Relaxed structures: Pm-3m HoMg(100) on R-3c IrF3(10-14)

8 cells of HoMg(100) on 3 of IrF3(10-14), with [010] along [20-2-1]; the film is strained by −2.6% and −3.8% in the plane and +4.5% along its normal. The learned potential PET-MAD placed the film on the substrate, for up to three pairs of terminations. DFT then relaxed up to 6 Å on each side of the interface, with the rest of the substrate held and the rest of the film rigid, and the same atoms of each slab alone.

The interface (126 F, 32 Ho, 42 Ir and 32 Mg atoms), relaxed in r2SCAN+rVV10:
232
Lattice="0 7.2403 0 -14.6645 0 0 0 0 48" pbc="T T F"
F -13.394 2.891 7.059
F -8.506 2.891 7.059
F -3.617 2.891 7.059
F -11.048 6.505 7.052
F -6.16 6.505 7.052
F -1.272 6.505 7.052
F -13.777 0.326 8.183
F -8.888 0.326 8.183
F -4 0.326 8.183
F -10.667 3.947 8.179
F -5.779 3.947 8.179
F -0.89 3.947 8.179
Ir -14.653 2.15 8.276
Ir -9.764 2.15 8.276
Ir -4.876 2.15 8.276
Ir -9.792 5.771 8.275
Ir -4.904 5.771 8.275
Ir -0.016 5.771 8.275
F -11.385 1.281 9.205
F -6.497 1.281 9.205
F -1.609 1.281 9.205
F -13.061 4.904 9.209
F -8.173 4.904 9.209
F -3.285 4.904 9.209
F -13.905 2.381 10.105
F -9.017 2.381 10.105
F -4.128 2.381 10.105
F -10.539 6.006 10.102
F -5.651 6.006 10.102
F -0.763 6.006 10.102
Ir -12.227 1.646 10.98
Ir -7.339 1.646 10.98
Ir -2.451 1.646 10.98
F -11.356 3.455 10.969
F -6.468 3.455 10.969
F -1.58 3.455 10.969
Ir -12.215 5.267 10.98
Ir -7.327 5.267 10.98
Ir -2.439 5.267 10.98
F -13.087 7.075 10.965
F -8.199 7.075 10.965
F -3.311 7.075 10.965
F -10.58 0.902 11.859
F -5.692 0.902 11.859
F -0.804 0.902 11.859
F -13.861 4.521 11.858
F -8.973 4.521 11.858
F -4.085 4.521 11.858
F -13.01 2.024 12.806
F -8.122 2.024 12.806
F -3.234 2.024 12.806
F -11.431 5.644 12.806
F -6.543 5.644 12.806
F -1.655 5.644 12.806
Ir -9.776 1.28 13.662
Ir -4.888 1.28 13.662
Ir 0 1.28 13.662
F -10.642 3.09 13.662
F -5.753 3.09 13.662
F -0.865 3.09 13.662
Ir -9.776 4.9 13.662
Ir -4.888 4.9 13.662
Ir 0 4.9 13.662
F -13.799 6.71 13.662
F -8.911 6.71 13.662
F -4.023 6.71 13.662
F -11.431 0.536 14.519
F -6.543 0.536 14.519
F -1.655 0.536 14.519
F -13.01 4.156 14.519
F -8.122 4.156 14.519
F -3.234 4.156 14.519
F -13.875 1.704 15.457
F -8.987 1.704 15.457
F -4.099 1.704 15.457
F -10.566 5.324 15.457
F -5.678 5.324 15.457
F -0.789 5.324 15.457
Ir -12.22 0.96 16.314
Ir -7.332 0.96 16.314
Ir -2.444 0.96 16.314
F -11.355 2.77 16.314
F -6.467 2.77 16.314
F -1.579 2.77 16.314
Ir -12.22 4.58 16.314
Ir -7.332 4.58 16.314
Ir -2.444 4.58 16.314
F -13.085 6.39 16.314
F -8.197 6.39 16.314
F -3.309 6.39 16.314
F -10.566 0.216 17.17
F -5.678 0.216 17.17
F -0.789 0.216 17.17
F -13.875 3.836 17.17
F -8.987 3.836 17.17
F -4.099 3.836 17.17
F -13.01 1.384 18.109
F -8.122 1.384 18.109
F -3.234 1.384 18.109
F -11.431 5.004 18.109
F -6.543 5.004 18.109
F -1.655 5.004 18.109
Ir -9.776 0.64 18.965
Ir -4.888 0.64 18.965
Ir 0 0.64 18.965
F -10.642 2.45 18.965
F -5.753 2.45 18.965
F -0.865 2.45 18.965
Ir -9.776 4.26 18.965
Ir -4.888 4.26 18.965
Ir 0 4.26 18.965
F -13.799 6.07 18.965
F -8.911 6.07 18.965
F -4.023 6.07 18.965
F -13.01 3.516 19.822
F -8.122 3.516 19.822
F -3.234 3.516 19.822
F -11.431 7.136 19.822
F -6.543 7.136 19.822
F -1.655 7.136 19.822
F -13.851 1.033 20.747
F -5.702 4.654 20.746
F -8.979 1.069 20.757
F -4.109 1.054 20.759
F -10.575 4.69 20.756
F -0.778 4.671 20.761
Ir -12.175 0.297 21.628
Ir -7.332 0.29 21.637
Ir -2.451 0.257 21.591
F -11.326 2.111 21.64
F -1.569 2.065 21.616
Ir -12.222 3.911 21.637
Ir -7.379 3.918 21.627
Ir -2.439 3.877 21.592
F -8.229 5.732 21.64
F -3.32 5.685 21.612
F -6.486 2.113 21.707
F -13.068 5.733 21.707
F -4.026 3.053 22.389
F -0.865 6.672 22.391
F -13.818 3.129 22.519
F -5.734 6.752 22.518
F -8.951 3.288 22.626
F -10.602 6.909 22.625
F -8.038 0.632 23.455
F -3.099 0.608 23.538
F -12.937 0.698 23.532
F -1.79 4.231 23.539
F -11.513 4.255 23.453
F -6.617 4.318 23.531
F -0.949 1.647 24.276
F -3.938 5.266 24.266
Ir -4.982 3.483 24.408
Ir -14.572 7.103 24.408
Ir -0.178 3.523 24.489
Ir -4.71 7.141 24.488
F -5.81 1.638 24.567
F -13.741 5.259 24.565
F -10.76 1.963 24.682
F -8.792 5.583 24.687
Ir -9.798 0.143 24.796
Ir -9.755 3.762 24.797
F -3.26 2.67 25.127
F -1.631 6.293 25.127
F -13.143 2.872 25.429
F -6.407 6.487 25.431
Ho -12.452 0.816 25.731
Ho -7.103 4.434 25.733
Ho -2.337 0.923 25.978
Ho -2.559 4.545 25.972
Ho -9.424 1.851 26.736
Ho -10.13 5.472 26.734
Ho -5.885 0.874 26.809
F -7.289 2.526 26.848
Ho -13.676 4.495 26.812
F -12.267 6.144 26.84
Mg -0.871 2.704 28.645
Mg -4.019 6.328 28.644
Mg -4.138 2.969 28.674
Mg -0.75 6.595 28.677
Mg -11.731 2.782 28.804
Mg -7.826 6.401 28.806
Mg -7.702 3.136 28.941
Mg -11.857 6.755 28.937
Ho -9.713 1.081 30.666
Ho -6.031 1.063 30.696
Ho -13.524 4.683 30.696
Ho -9.844 4.701 30.666
Ho -13.596 1.124 30.825
Ho -2.502 1.055 30.808
Ho -5.956 4.745 30.822
Ho -2.387 4.675 30.805
Mg -11.611 2.886 32.678
Mg -7.944 2.886 32.678
Mg -4.278 2.886 32.678
Mg -0.612 2.886 32.678
Mg -11.611 6.506 32.678
Mg -7.944 6.506 32.678
Mg -4.278 6.506 32.678
Mg -0.612 6.506 32.678
Ho -13.444 1.076 34.645
Ho -9.777 1.076 34.645
Ho -6.111 1.076 34.645
Ho -2.445 1.076 34.645
Ho -13.444 4.696 34.645
Ho -9.777 4.696 34.645
Ho -6.111 4.696 34.645
Ho -2.445 4.696 34.645
Mg -11.609 2.885 36.632
Mg -7.943 2.885 36.632
Mg -4.276 2.885 36.632
Mg -0.61 2.885 36.632
Mg -11.609 6.506 36.632
Mg -7.943 6.506 36.632
Mg -4.276 6.506 36.632
Mg -0.61 6.506 36.632
Ho -13.445 1.076 38.643
Ho -9.778 1.076 38.643
Ho -6.112 1.076 38.643
Ho -2.446 1.076 38.643
Ho -13.445 4.696 38.643
Ho -9.778 4.696 38.643
Ho -6.112 4.696 38.643
Ho -2.446 4.696 38.643
Mg -11.61 2.887 40.703
Mg -7.944 2.887 40.703
Mg -4.278 2.887 40.703
Mg -0.612 2.887 40.703
Mg -11.61 6.507 40.703
Mg -7.944 6.507 40.703
Mg -4.278 6.507 40.703
Mg -0.612 6.507 40.703

The strained slab of Pm-3m HoMg(100) alone (32 Ho and 32 Mg atoms), relaxed in r2SCAN+rVV10:
64
Lattice="0 7.2403 0 -14.6645 0 0 0 0 28" pbc="T T F"
Ho -13.432 1.068 7.191
Ho -9.765 1.068 7.191
Ho -6.099 1.068 7.191
Ho -2.433 1.068 7.191
Ho -13.432 4.688 7.191
Ho -9.765 4.688 7.191
Ho -6.099 4.688 7.191
Ho -2.433 4.688 7.191
Mg -11.599 2.877 9.066
Mg -7.933 2.877 9.066
Mg -4.266 2.877 9.066
Mg -0.6 2.877 9.066
Mg -11.599 6.498 9.066
Mg -7.933 6.498 9.066
Mg -4.266 6.498 9.066
Mg -0.6 6.498 9.066
Ho -13.432 1.067 11.004
Ho -9.766 1.067 11.004
Ho -6.099 1.067 11.004
Ho -2.433 1.067 11.004
Ho -13.432 4.687 11.004
Ho -9.766 4.687 11.004
Ho -6.099 4.687 11.004
Ho -2.433 4.687 11.004
Mg -11.599 2.877 12.963
Mg -7.932 2.877 12.963
Mg -4.266 2.877 12.963
Mg -0.6 2.877 12.963
Mg -11.599 6.497 12.963
Mg -7.932 6.497 12.963
Mg -4.266 6.497 12.963
Mg -0.6 6.497 12.963
Ho -13.432 1.067 14.93
Ho -9.765 1.067 14.93
Ho -6.099 1.067 14.93
Ho -2.433 1.067 14.93
Ho -13.432 4.687 14.93
Ho -9.765 4.687 14.93
Ho -6.099 4.687 14.93
Ho -2.433 4.687 14.93
Mg -11.597 2.876 16.917
Mg -7.931 2.876 16.917
Mg -4.264 2.876 16.917
Mg -0.598 2.876 16.917
Mg -11.597 6.496 16.917
Mg -7.931 6.496 16.917
Mg -4.264 6.496 16.917
Mg -0.598 6.496 16.917
Ho -13.433 1.067 18.928
Ho -9.766 1.067 18.928
Ho -6.1 1.067 18.928
Ho -2.434 1.067 18.928
Ho -13.433 4.687 18.928
Ho -9.766 4.687 18.928
Ho -6.1 4.687 18.928
Ho -2.434 4.687 18.928
Mg -11.598 2.878 20.988
Mg -7.932 2.878 20.988
Mg -4.266 2.878 20.988
Mg -0.6 2.878 20.988
Mg -11.598 6.498 20.988
Mg -7.932 6.498 20.988
Mg -4.266 6.498 20.988
Mg -0.6 6.498 20.988
